Relaxed crystal structures

MnCoAl2 (P4/mmm), relaxed in r2SCAN:
{"group": "P4/mmm", "cell": {"a": 2.801, "c": 6.32}, "sites": [["Mn", "1a", 0, 0, 0], ["Co", "1b", 0, 0, 0.5], ["Al", "2h", 0.5, 0.5, 0.2737]]}

Mn2Al (I4/mmm), relaxed in r2SCAN:
{"group": "I4/mmm", "cell": {"a": 2.751, "c": 10.715}, "sites": [["Mn", "4e", 0, 0, 0.3328], ["Al", "2a", 0, 0, 0]]}

ScMn2Al5 (I4/mmm), relaxed in r2SCAN:
{"group": "I4/mmm", "cell": {"a": 3.977, "c": 15.648}, "sites": [["Sc", "2a", 0, 0, 0], ["Mn", "4e", 0, 0, 0.2425], ["Al", "2b", 0, 0, 0.5], ["Al", "8g", 0, 0.5, 0.1369]]}

TaMn2Al5 (I4/mmm), relaxed in r2SCAN:
{"group": "I4/mmm", "cell": {"a": 3.889, "c": 15.355}, "sites": [["Ta", "2a", 0, 0, 0], ["Mn", "4e", 0, 0, 0.2457], ["Al", "2b", 0, 0, 0.5], ["Al", "8g", 0, 0.5, 0.136]]}

TiMn2Al5 (I4/mmm), relaxed in r2SCAN:
{"group": "I4/mmm", "cell": {"a": 3.894, "c": 15.34}, "sites": [["Ti", "2a", 0, 0, 0], ["Mn", "4e", 0, 0, 0.2437], ["Al", "2b", 0, 0, 0.5], ["Al", "8g", 0, 0.5, 0.1342]]}

VMn2Al5 (I4/mmm), relaxed in r2SCAN:
{"group": "I4/mmm", "cell": {"a": 3.847, "c": 15.172}, "sites": [["V", "2a", 0, 0, 0], ["Mn", "4e", 0, 0, 0.2463], ["Al", "2b", 0, 0, 0.5], ["Al", "8g", 0, 0.5, 0.1326]]}
